Relaxed structures from a DFT study of interstitial H next to interstitial O in SiGe (F-43m); an ordered alloy

They can include metastable forms, forms that only their symmetry keeps from distorting, and reference structures, such as a clean host or a free molecule. Many lattices were held, and may come from another functional. Learned potentials proposed many of the starting structures, and made any amorphous part.

A supercell with the defect (108 Ge, 1 H, 1 O and 108 Si atoms, net moment 1 μB), relaxed in HSE06:
218
Lattice="-0.0001 0 -16.6403 16.6402 0 0.0001 0 -16.6402 0" pbc="T T T"
Ge 2.771 -13.865 -16.639
Ge -0.001 -11.089 -16.638
Ge 5.547 -11.092 -16.638
Ge 2.773 -8.313 -16.634
Ge 0.001 -5.544 -16.638
Ge 2.779 -2.769 -16.633
Ge 0.011 -0.001 -16.637
Si 1.388 -15.251 -15.251
Si 6.936 -15.256 -15.257
Si 12.5 -15.26 -15.274
Si 4.16 -12.481 -15.253
Si 9.704 -12.482 -15.252
Si 15.252 -12.478 -15.259
Si 1.388 -9.705 -15.252
Si 6.934 -9.705 -15.254
Si 12.478 -9.708 -15.257
Si 4.161 -6.93 -15.251
Si 9.71 -6.943 -15.266
Si 15.255 -6.934 -15.254
Si 1.391 -4.158 -15.252
Si 6.937 -4.181 -15.275
Si 12.486 -4.165 -15.259
Si 9.715 -1.403 -15.275
Si 15.266 -1.391 -15.257
Si 4.165 -1.382 -15.245
Ge 2.78 -16.627 -13.856
Ge 5.546 -13.872 -13.87
Ge 11.131 -13.866 -13.902
Ge 16.634 -13.866 -13.873
Ge 2.772 -11.096 -13.865
Ge 8.316 -11.091 -13.862
Ge 13.871 -11.089 -13.875
Ge 0.003 -8.318 -13.867
Ge 5.545 -8.322 -13.865
Ge 11.094 -8.321 -13.871
Ge 8.322 -5.562 -13.882
Ge 2.779 -5.538 -13.863
Ge 13.87 -5.547 -13.868
Ge 0.013 -2.771 -13.864
Ge 5.554 -2.796 -13.89
Ge 11.099 -2.783 -13.877
Ge 8.332 -0.017 -13.896
Ge 13.882 -0.005 -13.878
Si 9.774 -15.289 -12.554
Si 15.255 -15.254 -12.482
Si 4.17 -15.244 -12.465
Si 1.377 -12.481 -12.486
Si 6.924 -12.483 -12.483
Si 12.491 -12.476 -12.488
Si 4.161 -9.712 -12.477
Si 9.711 -9.706 -12.479
Si 15.254 -9.704 -12.484
Si 1.392 -6.931 -12.482
Si 6.934 -6.935 -12.483
Si 12.484 -6.937 -12.485
Si 4.165 -4.151 -12.475
Si 9.715 -4.181 -12.496
Si 15.265 -4.163 -12.484
Si 1.395 -1.38 -12.474
Si 6.959 -1.417 -12.511
Si 12.498 -1.4 -12.494
Ge 8.453 -13.837 -11.236
Ge 5.529 -0.072 -11.166
Ge -0.001 -16.638 -11.092
Ge 2.753 -13.862 -11.089
Ge 13.869 -13.867 -11.096
Ge 5.543 -11.095 -11.072
Ge 11.131 -11.066 -11.099
Ge 16.632 -11.09 -11.095
Ge 2.772 -8.318 -11.093
Ge 8.32 -8.32 -11.096
Ge 13.884 -8.305 -11.097
Ge 11.1 -5.558 -11.097
Ge 0.011 -5.542 -11.095
Ge 5.548 -5.548 -11.095
Ge 2.78 -2.761 -11.08
Ge 8.332 -2.802 -11.109
Ge 13.881 -2.783 -11.098
Ge 11.123 -0.013 -11.107
Si 12.486 -15.257 -9.71
Si 1.372 -15.246 -9.699
Si 9.746 -12.461 -9.747
Si 15.248 -12.476 -9.707
Si 4.019 -12.362 -9.708
Si 1.335 -9.658 -9.711
Si 6.931 -9.699 -9.703
Si 12.501 -9.685 -9.708
Si 4.158 -6.931 -9.707
Si 9.707 -6.935 -9.708
Si 15.253 -6.913 -9.709
Si 1.389 -4.157 -9.705
Si 6.936 -4.164 -9.709
Si 12.501 -4.18 -9.713
Si 9.774 -1.46 -9.741
Si 4.172 -1.371 -9.696
Si 15.255 -1.388 -9.707
Si 7.478 -14.979 -9.432
O 5.85 -14.89 -9.337
H 7.938 -13.951 -8.406
Ge 2.753 -16.635 -8.315
Ge 11.084 -13.881 -8.332
Ge 16.625 -13.858 -8.312
Ge 8.313 -11.111 -8.348
Ge 13.863 -11.092 -8.318
Ge 2.684 -11.008 -8.293
Ge 5.539 -8.317 -8.316
Ge 11.089 -8.325 -8.322
Ge 16.611 -8.293 -8.312
Ge 13.867 -5.555 -8.315
Ge 2.772 -5.545 -8.319
Ge 8.32 -5.549 -8.32
Ge 5.548 -2.776 -8.324
Ge 11.131 -2.809 -8.319
Ge 16.633 -2.78 -8.319
Ge 8.455 -0.14 -8.289
Ge 13.869 -0.003 -8.319
Ge 5.181 -13.665 -8.118
Si 9.748 -15.295 -6.911
Si 15.248 -15.254 -6.929
Si 1.353 -12.462 -6.916
Si 6.92 -12.491 -6.943
Si 12.471 -12.488 -6.941
Si 4.148 -9.69 -6.919
Si 9.695 -9.723 -6.949
Si 15.237 -9.696 -6.928
Si 1.383 -6.927 -6.93
Si 6.932 -6.934 -6.933
Si 12.468 -6.933 -6.934
Si 4.161 -4.16 -6.933
Si 9.705 -4.159 -6.935
Si 15.252 -4.166 -6.932
Si 1.377 -1.392 -6.934
Si 6.926 -1.388 -6.937
Si 12.492 -1.395 -6.929
Si 4.019 -15.254 -6.815
Ge 8.314 -13.895 -5.563
Ge 11.08 -11.103 -5.557
Ge 8.314 -8.336 -5.557
Ge 5.543 -16.618 -5.549
Ge 13.864 -13.865 -5.544
Ge 2.683 -13.838 -5.461
Ge 5.538 -11.09 -5.542
Ge 16.616 -11.076 -5.53
Ge 2.767 -8.303 -5.533
Ge 13.848 -8.315 -5.542
Ge -0.001 -5.544 -5.543
Ge 5.548 -5.544 -5.545
Ge 11.084 -5.547 -5.546
Ge 2.773 -2.771 -5.549
Ge 8.317 -2.767 -5.545
Ge 13.871 -2.783 -5.543
Ge 11.133 -0.007 -5.516
Ge 16.632 -0.002 -5.544
Si 6.93 -15.25 -4.152
Si 9.696 -12.495 -4.176
Si 1.382 -9.699 -4.152
Si 6.922 -9.705 -4.159
Si 12.465 -9.71 -4.164
Si 4.16 -6.924 -4.152
Si 9.701 -6.945 -4.169
Si 15.249 -6.933 -4.16
Si 1.388 -4.158 -4.158
Si 6.935 -4.159 -4.159
Si 12.478 -4.164 -4.161
Si 4.162 -1.383 -4.166
Si 9.712 -1.386 -4.158
Si 15.254 -1.391 -4.157
Si 1.335 -15.258 -4.112
Si 12.502 -15.254 -4.138
Si 4.147 -12.466 -4.143
Si 15.237 -12.474 -4.149
Ge 5.538 -13.863 -2.77
Ge 11.089 -13.868 -2.777
Ge 2.766 -11.079 -2.756
Ge 8.313 -11.103 -2.789
Ge 13.847 -11.088 -2.768
Ge 5.544 -8.318 -2.772
Ge 11.087 -8.322 -2.776
Ge 16.635 -8.315 -2.768
Ge 8.32 -5.557 -2.782
Ge 2.773 -5.54 -2.768
Ge 13.865 -5.547 -2.773
Ge 0.003 -2.773 -2.771
Ge 5.545 -2.772 -2.775
Ge 11.094 -2.778 -2.774
Ge 2.772 0.001 -2.772
Ge 8.32 -0.002 -2.773
Ge 13.884 -0.004 -2.758
Ge 16.611 -13.859 -2.746
Si 4.158 -15.254 -1.384
Si 9.707 -15.255 -1.389
Si 15.253 -15.255 -1.367
Si 1.382 -12.477 -1.38
Si 6.932 -12.48 -1.387
Si 12.468 -12.48 -1.386
Si 4.16 -9.699 -1.377
Si 9.701 -9.715 -1.398
Si 15.249 -9.706 -1.386
Si 1.386 -6.93 -1.384
Si 6.935 -6.939 -1.393
Si 12.479 -6.937 -1.39
Si 4.161 -4.157 -1.384
Si 9.71 -4.172 -1.397
Si 15.255 -4.161 -1.387
Si 1.392 -1.389 -1.385
Si 6.934 -1.39 -1.388
Si 12.485 -1.392 -1.391
Ge 8.32 -13.867 -0.002
Ge 13.868 -13.863 -0.008
Ge 11.084 -11.093 0
Ge 8.32 -8.327 -0.011
Ge 13.865 -8.319 0
Ge 5.547 -5.561 -0.014
Ge 11.096 -5.551 -0.004
Ge 8.322 -2.788 -0.016
Ge 13.871 -2.775 -0.001
Ge 5.548 -0.002 -0.002
Ge 11.1 -0.005 -0.012
